Relaxed structures: P63/mmc MoSe2(0001) on P63mc MgTe(10-10)

7 cells of MoSe2(0001) on 2 of MgTe(10-10), with [1-540] along [1-21-3]; the film is strained by +4.0% and −1.9% in the plane and −0.2% along its normal. The learned potential PET-MAD placed the film on the substrate, for up to three pairs of terminations. DFT then relaxed up to 6 Å on each side of the interface, with the rest of the substrate held and the rest of the film rigid, and the same atoms of each slab alone.

The interface (20 Mg, 28 Mo, 56 Se and 20 Te atoms), relaxed in r2SCAN+rVV10:
124
Lattice="4.5544 7.4361 0 -4.5544 7.4361 0 0 0 57.6" pbc="T T F"
Te -0.002 4.424 7.165
Te -0.002 11.861 7.165
Mg 0.001 6.939 8.024
Mg 0.001 14.375 8.024
Mg -2.278 3.749 8.587
Mg 2.276 3.749 8.587
Te -2.275 8.317 8.722
Te 2.28 8.317 8.722
Te -2.277 4.636 11.292
Te 2.277 4.636 11.292
Mg -2.279 7.42 11.383
Mg 2.276 7.42 11.383
Te 0 0.947 12.637
Mg 0 3.738 12.637
Te 0 8.383 12.637
Mg 0 11.174 12.637
Mg 0 0.02 15.266
Te 0 4.665 15.266
Mg 0 7.456 15.266
Te 0 12.101 15.266
Mg -2.277 3.738 16.581
Mg 2.277 3.738 16.581
Te -2.277 8.383 16.581
Te 2.277 8.383 16.581
Te -2.277 4.665 19.21
Te 2.277 4.665 19.21
Mg -2.277 7.456 19.21
Mg 2.277 7.456 19.21
Te 0.004 0.992 20.431
Te 0 8.396 20.472
Mg 0.011 11.182 20.535
Mg -0.015 3.78 20.553
Mg -4.507 7.504 23.03
Mg 0.003 7.546 23.114
Te -0.105 4.711 23.238
Te 0.04 12.113 23.22
Mg -2.317 10.971 24.005
Te 2.342 8.21 24.374
Te -2.293 8.328 24.396
Mg 2.241 10.892 24.378
Se -0.128 1.436 27.493
Se 0.529 4.619 27.499
Se -2.078 6.733 27.515
Se 1.133 7.799 27.521
Se -1.429 9.947 27.514
Se 1.831 11 27.478
Se -0.788 13.124 27.491
Mo 1.833 6.03 29.148
Mo -4.021 7.091 29.137
Mo 2.481 9.202 29.131
Mo -0.113 11.346 29.148
Mo 1.186 2.838 29.152
Mo -1.406 4.962 29.154
Mo -0.781 8.152 29.163
Se -0.14 1.431 30.785
Se 0.523 4.621 30.795
Se -2.094 6.74 30.799
Se 1.165 7.811 30.798
Se -1.432 9.944 30.799
Se 1.824 10.986 30.777
Se -0.781 13.126 30.787
Se 1.214 2.839 34.008
Se -1.389 4.964 34.008
Se 1.864 6.026 34.008
Se -3.991 7.089 34.008
Se -0.738 8.151 34.008
Se 2.515 9.213 34.008
Se -0.087 11.338 34.008
Mo -0.103 1.434 35.658
Mo 0.547 4.621 35.658
Mo -2.055 6.745 35.658
Mo 1.198 7.808 35.658
Mo -1.405 9.932 35.658
Mo 1.849 10.995 35.658
Mo -0.754 13.119 35.658
Se 1.213 2.838 37.308
Se -1.39 4.963 37.308
Se 1.863 6.025 37.308
Se -3.992 7.088 37.308
Se -0.739 8.15 37.308
Se 2.514 9.212 37.308
Se -0.088 11.337 37.308
Se -0.105 1.423 40.564
Se 0.545 4.61 40.564
Se -2.057 6.735 40.564
Se 1.196 7.797 40.564
Se -1.407 9.922 40.564
Se 1.846 10.984 40.564
Se -0.756 13.109 40.564
Mo 1.212 2.828 42.213
Mo -1.391 4.953 42.213
Mo 1.862 6.015 42.213
Mo -3.994 7.077 42.213
Mo -0.74 8.14 42.213
Mo 2.513 9.202 42.213
Mo -0.09 11.327 42.213
Se -0.104 1.423 43.861
Se 0.546 4.61 43.861
Se -2.056 6.735 43.861
Se 1.197 7.797 43.861
Se -1.406 9.922 43.861
Se 1.847 10.984 43.861
Se -0.755 13.109 43.861
Se 1.236 2.838 47.146
Se -1.366 4.963 47.146
Se 1.887 6.025 47.146
Se -3.969 7.088 47.146
Se -0.716 8.15 47.146
Se 2.537 9.212 47.146
Se -0.065 11.337 47.146
Mo -0.081 1.434 48.786
Mo 0.569 4.621 48.786
Mo -2.033 6.746 48.786
Mo 1.22 7.808 48.786
Mo -1.383 9.933 48.786
Mo 1.871 10.995 48.786
Mo -0.732 13.12 48.786
Se 1.238 2.839 50.43
Se -1.365 4.963 50.43
Se 1.889 6.026 50.43
Se -3.967 7.088 50.43
Se -0.714 8.15 50.43
Se 2.539 9.213 50.43
Se -0.063 11.337 50.43

The strained slab of P63/mmc MoSe2(0001) alone (28 Mo and 56 Se atoms), relaxed in r2SCAN+rVV10:
84
Lattice="4.5544 7.4361 0 -4.5544 7.4361 0 0 0 38.4" pbc="T T F"
Se -0.143 1.455 7.721
Se 0.508 4.642 7.721
Se -2.095 6.767 7.721
Se 1.159 7.829 7.721
Se -1.444 9.954 7.721
Se 1.809 11.016 7.721
Se -0.793 13.14 7.721
Mo 1.175 2.861 9.365
Mo -1.428 4.985 9.365
Mo 1.825 6.048 9.365
Mo -4.031 7.11 9.365
Mo -0.778 8.172 9.365
Mo 2.476 9.234 9.365
Mo -0.127 11.359 9.365
Se -0.142 1.455 11.01
Se 0.508 4.642 11.01
Se -2.095 6.767 11.01
Se 1.159 7.829 11.01
Se -1.444 9.954 11.01
Se 1.809 11.016 11.01
Se -0.793 13.14 11.01
Se 1.212 2.864 14.28
Se -1.39 4.988 14.28
Se 1.863 6.051 14.28
Se -3.993 7.113 14.28
Se -0.74 8.175 14.28
Se 2.513 9.237 14.28
Se -0.089 11.362 14.28
Mo -0.105 1.458 15.93
Mo 0.546 4.645 15.93
Mo -2.057 6.77 15.93
Mo 1.196 7.832 15.93
Mo -1.406 9.957 15.93
Mo 1.847 11.019 15.93
Mo -0.755 13.144 15.93
Se 1.211 2.863 17.58
Se -1.391 4.987 17.58
Se 1.862 6.05 17.58
Se -3.994 7.112 17.58
Se -0.741 8.174 17.58
Se 2.513 9.236 17.58
Se -0.09 11.361 17.58
Se -0.107 1.448 20.836
Se 0.544 4.634 20.836
Se -2.059 6.759 20.836
Se 1.194 7.821 20.836
Se -1.408 9.946 20.836
Se 1.845 11.008 20.836
Se -0.757 13.133 20.836
Mo 1.21 2.853 22.485
Mo -1.392 4.977 22.485
Mo 1.861 6.039 22.485
Mo -3.995 7.102 22.485
Mo -0.742 8.164 22.485
Mo 2.511 9.226 22.485
Mo -0.091 11.351 22.485
Se -0.106 1.448 24.133
Se 0.545 4.634 24.133
Se -2.058 6.759 24.133
Se 1.195 7.821 24.133
Se -1.407 9.946 24.133
Se 1.846 11.008 24.133
Se -0.756 13.133 24.133
Se 1.235 2.863 27.418
Se -1.368 4.987 27.418
Se 1.885 6.05 27.418
Se -3.97 7.112 27.418
Se -0.717 8.174 27.418
Se 2.536 9.237 27.418
Se -0.067 11.361 27.418
Mo -0.083 1.459 29.057
Mo 0.568 4.646 29.057
Mo -2.035 6.77 29.057
Mo 1.218 7.832 29.057
Mo -1.384 9.957 29.057
Mo 1.869 11.02 29.057
Mo -0.733 13.144 29.057
Se 1.236 2.863 30.702
Se -1.366 4.988 30.702
Se 1.887 6.05 30.702
Se -3.969 7.112 30.702
Se -0.715 8.175 30.702
Se 2.538 9.237 30.702
Se -0.065 11.361 30.702
